Relaxed crystal structures

ZnF2·H2O (Cmcm), relaxed in r2SCAN:
{"group": "Cmcm", "cell": {"a": 4.132, "b": 12.511, "c": 4.079}, "sites": [["Zn", "4c", 0, 0.0947, 0.25], ["F", "4c", 0, 0.9321, 0.25], ["F", "4c", 0, 0.6068, 0.25], ["O", "4c", 0, 0.2554, 0.25], ["H", "8f", 0, 0.3018, 0.4432]]}

MgZn(CN2)2 (I212121), relaxed in r2SCAN:
{"group": "I2_12_12_1", "cell": {"a": 8.793, "b": 8.907, "c": 5.491}, "sites": [["Zn", "4a", 0.0484, 0, 0.25], ["Mg", "4b", 0.25, 0.7024, 0], ["C", "4a", 0.5632, 0, 0.25], ["C", "4b", 0.25, 0.1777, 0], ["N", "8d", 0.1911, 0.824, 0.2984], ["N", "8d", 0.9323, 0.9435, 0.9531]]}

ZnBe(CN2)2 (I212121), relaxed in r2SCAN:
{"group": "I2_12_12_1", "cell": {"a": 8.388, "b": 8.265, "c": 5.168}, "sites": [["Zn", "4a", 0.0472, 0, 0.25], ["Be", "4b", 0.25, 0.7009, 0], ["C", "4a", 0.5829, 0, 0.25], ["C", "4b", 0.25, 0.1945, 0], ["N", "8d", 0.2054, 0.8114, 0.2746], ["N", "8d", 0.9128, 0.929, 0.9568]]}

BaZn(CN2)2 (I-42d), relaxed in r2SCAN:
{"group": "I-42d", "cell": {"a": 8.192, "c": 7.251}, "sites": [["Zn", "4a", 0, 0, 0], ["Ba", "4b", 0, 0, 0.5], ["C", "8d", 0.1737, 0.25, 0.125], ["N", "16e", 0.1734, 0.1028, 0.1577]]}

ZnBe(CN2)2 (I-42d), relaxed in r2SCAN:
{"group": "I-42d", "cell": {"a": 4.488, "c": 17.656}, "sites": [["Zn", "4a", 0, 0, 0], ["Be", "4b", 0, 0, 0.5], ["C", "8d", 0.2789, 0.25, 0.125], ["N", "16e", 0.2768, 0.2749, 0.0561]]}

ZnAl2SiN4 (Cm), relaxed in r2SCAN:
{"group": "Cm", "cell": {"a": 15.499, "b": 6.236, "c": 5.288, "beta": 103.82}, "sites": [["Si", "2a", 0, 0, 0], ["Zn", "2a", 0.498, 0, -0.0125], ["Al", "4b", -0.0007, 0.2498, 0.4942], ["Zn", "2a", 0.1661, 0, 0.7727], ["Si", "2a", 0.6659, 0, 0.7704], ["Al", "4b", 0.1652, 0.2517, 0.2708], ["Si", "2a", 0.3326, 0, 0.533], ["Zn", "2a", 0.833, 0, 0.5426], ["Al", "4b", 0.3327, 0.2503, 0.0382], ["N", "2a", 0.1161, 0, 0.1001], ["N", "2a", 0.633, 0, 0.0642], ["N", "4b", 0.1247, 0.2776, 0.5785], ["N", "2a", 0.7823, 0, 0.8616], ["N", "2a", 0.3027, 0, 0.8328], ["N", "4b", 0.2905, 0.2243, 0.3443], ["N", "2a", 0.4486, 0, 0.5924], ["N", "2a", 0.9691, 0, 0.6592], ["N", "4b", 0.4578, 0.2771, 0.13]]}
